Relaxed structures: Pa-3 PtP2(100) on Fm-3m LiF(100)

1 cell of PtP2(100) on 4 of LiF(100), with [001] along [011]; the film is strained by −1.8% and −1.8% in the plane and +0.8% along its normal. The learned potential PET-MAD placed the film on the substrate, for up to three pairs of terminations. DFT then relaxed up to 6 Å on each side of the interface, with the rest of the substrate held and the rest of the film rigid, and the same atoms of each slab alone.

The interface (36 F, 36 Li, 32 P and 16 Pt atoms), relaxed in r2SCAN+rVV10:
120
Lattice="5.6093 0 0 0 5.6093 0 0 0 53.76" pbc="T T F"
F 1.407 1.402 6.838
F 4.212 1.402 6.838
F 1.407 4.207 6.838
F 4.212 4.207 6.838
Li 0.002 2.803 6.921
Li 2.806 2.803 6.921
Li 0.002 5.607 6.921
Li 2.806 5.607 6.921
F 0.003 0 8.865
F 2.807 0 8.865
Li 1.407 1.404 8.854
Li 4.211 1.404 8.854
F 0.003 2.804 8.865
F 2.807 2.804 8.865
Li 1.407 4.209 8.854
Li 4.211 4.209 8.854
Li 0 0 10.854
Li 2.805 0 10.854
F 1.402 1.402 10.854
F 4.207 1.402 10.854
Li 0 2.805 10.854
Li 2.805 2.805 10.854
F 1.402 4.207 10.854
F 4.207 4.207 10.854
F 0 0 12.837
F 2.805 0 12.837
Li 1.402 1.402 12.837
Li 4.207 1.402 12.837
F 0 2.805 12.837
F 2.805 2.805 12.837
Li 1.402 4.207 12.837
Li 4.207 4.207 12.837
Li 0 0 14.82
Li 2.805 0 14.82
F 1.402 1.402 14.82
F 4.207 1.402 14.82
Li 0 2.805 14.82
Li 2.805 2.805 14.82
F 1.402 4.207 14.82
F 4.207 4.207 14.82
F 0 0 16.803
F 2.805 0 16.803
Li 1.402 1.402 16.803
Li 4.207 1.402 16.803
F 0 2.805 16.803
F 2.805 2.805 16.803
Li 1.402 4.207 16.803
Li 4.207 4.207 16.803
Li 0.004 0.002 18.783
Li 2.808 0.002 18.779
F 1.406 1.402 18.787
F 4.21 1.402 18.787
Li 0.003 2.803 18.779
Li 2.808 2.803 18.783
F 1.406 4.207 18.79
F 4.21 4.207 18.79
F 0.008 0.007 20.77
F 2.812 0.007 20.763
Li 1.41 1.402 20.773
Li 4.215 1.402 20.773
F 0.007 2.798 20.763
F 2.813 2.797 20.77
Li 1.41 4.206 20.767
Li 4.214 4.208 20.767
Li 0.012 2.806 22.689
Li 2.817 2.804 22.736
F 1.412 4.201 22.738
F 4.216 4.212 22.739
Li 0.013 5.608 22.736
Li 2.817 5.607 22.688
F 1.418 1.401 22.803
F 4.223 1.402 22.803
P 2.891 3.408 25.592
P 0.088 4.945 25.592
Pt 4.992 2.804 26.36
Pt 2.188 5.548 26.36
P 4.405 0.561 26.826
P 1.6 2.182 26.826
P 4.319 3.379 28.466
P 1.514 4.971 28.466
Pt 2.136 2.769 29.108
Pt 4.941 5.582 29.107
P 2.754 0.586 29.753
P 5.558 2.156 29.754
P 2.738 3.382 31.349
P 5.546 4.969 31.346
Pt 4.933 2.773 31.991
Pt 2.13 5.575 31.991
P 4.321 0.577 32.635
P 1.518 2.158 32.635
P 4.322 3.381 34.227
P 1.519 4.963 34.227
Pt 2.129 2.77 34.871
Pt 4.934 5.576 34.871
P 2.739 0.579 35.516
P 5.547 2.163 35.518
P 2.738 3.382 37.109
P 5.546 4.969 37.107
Pt 4.933 2.773 37.752
Pt 2.13 5.575 37.752
P 4.321 0.577 38.396
P 1.518 2.158 38.396
P 4.322 3.381 39.989
P 1.519 4.963 39.988
Pt 2.129 2.77 40.632
Pt 4.934 5.576 40.632
P 2.739 0.579 41.277
P 5.547 2.163 41.279
P 2.743 3.395 42.87
P 5.549 4.958 42.868
Pt 4.923 2.776 43.494
Pt 2.118 5.575 43.495
P 4.304 0.583 44.131
P 1.5 2.16 44.134
P 4.319 3.382 45.815
P 1.513 4.973 45.815
Pt 4.914 0.007 46.287
Pt 2.113 2.739 46.289
P 2.802 0.628 47.014
P 5.608 2.12 47.012

The strained slab of Pa-3 PtP2(100) alone (32 P and 16 Pt atoms), relaxed in r2SCAN+rVV10:
48
Lattice="5.6093 0 0 0 5.6093 0 0 0 34.56" pbc="T T F"
P 2.95 3.398 6.543
P 0.146 4.942 6.543
Pt 5.051 2.801 7.327
Pt 2.247 5.538 7.327
P 4.467 0.552 7.793
P 1.663 2.179 7.793
P 4.388 3.373 9.433
P 1.584 4.966 9.432
Pt 2.206 2.764 10.074
Pt 5.011 5.576 10.073
P 2.824 0.58 10.72
P 0.018 2.15 10.721
P 2.811 3.376 12.317
P 0.009 4.963 12.314
Pt 5.006 2.767 12.96
Pt 2.202 5.569 12.959
P 4.394 0.57 13.603
P 1.59 2.152 13.604
P 4.395 3.375 15.196
P 1.591 4.957 15.195
Pt 2.201 2.764 15.839
Pt 5.006 5.57 15.839
P 2.811 0.572 16.484
P 0.01 2.156 16.486
P 2.811 3.376 18.078
P 0.009 4.963 18.075
Pt 5.006 2.767 18.721
Pt 2.202 5.569 18.72
P 4.394 0.57 19.364
P 1.59 2.152 19.365
P 4.395 3.375 20.957
P 1.591 4.957 20.956
Pt 2.201 2.764 21.6
Pt 5.006 5.57 21.6
P 2.811 0.572 22.245
P 0.01 2.156 22.247
P 2.816 3.389 23.838
P 0.012 4.952 23.836
Pt 4.996 2.77 24.462
Pt 2.19 5.569 24.463
P 4.377 0.577 25.099
P 1.572 2.154 25.102
P 4.391 3.376 26.783
P 1.585 4.967 26.783
Pt 4.986 0.001 27.255
Pt 2.186 2.733 27.257
P 2.874 0.622 27.982
P 0.071 2.114 27.98
